Relaxed structures: Fm-3m Ba2MgWO6(110) on Fd-3m Ge(110)

1 cell of Ba2MgWO6(110) on 2 of Ge(110), with [1-10] along [001]; the film is strained by −0.9% and −0.9% in the plane and +0.7% along its normal. The learned potential PET-MAD placed the film on the substrate, for up to three pairs of terminations. DFT then relaxed up to 6 Å on each side of the interface, with the rest of the substrate held and the rest of the film rigid, and the same atoms of each slab alone.

The interface (14 Ba, 44 Ge, 4 H, 7 Mg, 42 O and 7 W atoms), relaxed in r2SCAN+rVV10:
118
Lattice="0 5.658 0 -8.0016 0 0 0 0 56" pbc="T T F"
H -7.991 1.942 6.726
H -3.99 1.942 6.726
H -6 5.136 6.722
H -1.999 5.136 6.722
Ge -7.998 2.852 7.968
Ge -3.997 2.852 7.968
Ge -5.997 4.229 7.968
Ge -1.997 4.229 7.968
Ge -5.998 0.001 9.94
Ge -1.997 0.001 9.94
Ge -7.998 1.418 9.939
Ge -3.997 1.418 9.939
Ge -8 2.829 11.942
Ge -3.999 2.829 11.942
Ge -5.999 4.246 11.941
Ge -1.998 4.246 11.941
Ge -6.001 0 13.942
Ge -2 0 13.942
Ge -4.001 1.415 13.942
Ge 0 1.415 13.942
Ge -4.001 2.829 15.943
Ge 0 2.829 15.943
Ge -6.001 4.244 15.943
Ge -2 4.244 15.943
Ge -6.001 0 17.943
Ge -2 0 17.943
Ge -4.001 1.415 17.943
Ge 0 1.415 17.943
Ge -4.001 2.829 19.944
Ge 0 2.829 19.944
Ge -6.001 4.244 19.944
Ge -2 4.244 19.944
Ge -6.001 0 21.944
Ge -2 0 21.944
Ge -4.001 1.415 21.944
Ge 0 1.415 21.944
Ge -3.993 2.835 23.929
Ge -2.005 4.236 23.928
Ge -0.004 2.823 23.962
Ge -5.994 4.249 23.961
Ge -5.935 0.105 25.915
Ge -0.062 1.306 25.913
Ge -3.936 1.5 25.966
Ge -2.061 5.568 25.967
Ge -0.054 2.937 27.716
Ge -5.943 4.129 27.717
Ge -3.891 2.672 28.133
Ge -2.106 4.393 28.133
O -7.284 2.251 29.38
O -6.715 4.812 29.382
Ba -5.029 0.702 30.657
Ba -0.966 0.7 30.656
W -6.999 3.53 30.812
O -5.076 3.454 30.916
Mg -2.998 3.53 30.863
O -0.92 3.605 30.916
O -6.986 2.119 32.103
O -7.012 4.94 32.104
O -2.96 2.03 32.201
O -3.036 5.029 32.201
Mg -6.999 0.701 33.608
O -4.914 0.715 33.615
W -2.998 0.7 33.596
O -1.082 0.685 33.615
Ba -5.007 3.531 33.628
Ba -0.988 3.528 33.627
O -2.998 2.064 34.958
O -2.997 4.995 34.958
O -7.005 2.175 35.114
O -6.994 4.885 35.115
Ba -4.995 0.702 36.487
Ba -1.002 0.699 36.487
W -6.999 3.529 36.486
O -5.08 3.54 36.485
Mg -2.998 3.53 36.487
O -0.915 3.518 36.486
O -7.008 2.176 37.859
O -6.989 4.881 37.859
O -2.993 2.055 37.99
O -3.004 5.005 37.989
Mg -6.999 0.701 39.362
O -4.916 0.689 39.362
W -2.998 0.7 39.361
O -1.079 0.711 39.36
Ba -5.002 3.528 39.362
Ba -0.994 3.531 39.362
O -2.988 2.053 40.734
O -3.007 5.005 40.734
O -7.005 2.175 40.864
O -6.994 4.885 40.866
Ba -4.995 0.702 42.238
Ba -1.002 0.699 42.237
W -6.999 3.529 42.236
O -5.08 3.54 42.235
Mg -2.998 3.53 42.237
O -0.915 3.518 42.237
O -7.008 2.176 43.609
O -6.989 4.881 43.61
O -2.993 2.055 43.741
O -3.004 5.005 43.739
Mg -6.998 0.7 45.134
O -4.912 0.704 45.102
W -2.997 0.701 45.081
O -1.083 0.694 45.102
Ba -5.076 3.53 45.142
Ba -0.917 3.529 45.142
O -2.995 2.008 46.512
O -3.001 5.048 46.51
O -6.999 2.171 46.605
O -6.998 4.887 46.608
Mg -2.996 3.529 47.684
Ba -5.158 0.698 47.978
Ba -0.833 0.7 47.978
O -4.994 3.526 48.023
O -0.999 3.528 48.027
W -6.997 3.528 48.161
O -6.999 2.118 49.264
O -6.996 4.933 49.269

The strained slab of Fm-3m Ba2MgWO6(110) alone (14 Ba, 7 Mg, 42 O and 7 W atoms), relaxed in r2SCAN+rVV10:
70
Lattice="0 5.658 0 -8.0016 0 0 0 0 33.6" pbc="T T F"
O -6.999 2.122 6.88
O -6.998 4.93 6.88
W -6.998 3.526 7.984
O -4.996 3.526 8.134
O -0.999 3.527 8.134
Ba -5.148 0.697 8.189
Ba -0.847 0.697 8.189
Mg -2.998 3.527 8.478
O -2.997 2.008 9.641
O -6.998 2.165 9.551
O -6.998 4.888 9.551
O -2.999 5.047 9.639
Mg -6.999 0.698 11.024
Ba -5.087 3.527 11.008
Ba -0.908 3.527 11.007
O -4.913 0.698 11.055
W -2.998 0.698 11.075
O -1.083 0.697 11.054
O -2.998 2.063 12.399
O -2.996 4.99 12.398
O -7.005 2.173 12.554
O -6.994 4.882 12.556
Ba -4.995 0.7 13.928
Ba -1.001 0.697 13.927
W -6.999 3.527 13.926
O -5.08 3.537 13.925
Mg -2.998 3.527 13.927
O -0.915 3.515 13.927
O -7.007 2.174 15.299
O -6.989 4.879 15.3
O -2.993 2.053 15.431
O -3.004 5.002 15.429
Mg -6.999 0.698 16.802
O -4.916 0.686 16.802
W -2.998 0.698 16.801
O -1.079 0.708 16.8
Ba -5.002 3.526 16.802
Ba -0.994 3.529 16.803
O -2.988 2.05 18.175
O -3.007 5.003 18.174
O -7.005 2.173 18.304
O -6.994 4.882 18.306
Ba -4.995 0.7 19.678
Ba -1.001 0.697 19.677
W -6.999 3.527 19.677
O -5.08 3.537 19.675
Mg -2.998 3.527 19.677
O -0.915 3.515 19.677
O -7.007 2.174 21.049
O -6.989 4.879 21.05
O -2.993 2.053 21.181
O -3.004 5.002 21.179
O -4.912 0.702 22.542
W -2.997 0.699 22.521
O -1.083 0.692 22.542
Mg -6.998 0.698 22.574
Ba -5.076 3.528 22.582
Ba -0.917 3.527 22.582
O -2.995 2.006 23.952
O -6.999 2.169 24.045
O -6.998 4.884 24.048
O -3.001 5.046 23.95
Mg -2.996 3.526 25.124
Ba -5.158 0.695 25.419
Ba -0.833 0.698 25.418
O -4.994 3.523 25.463
O -0.999 3.526 25.467
W -6.997 3.526 25.601
O -6.998 2.116 26.704
O -6.996 4.931 26.709
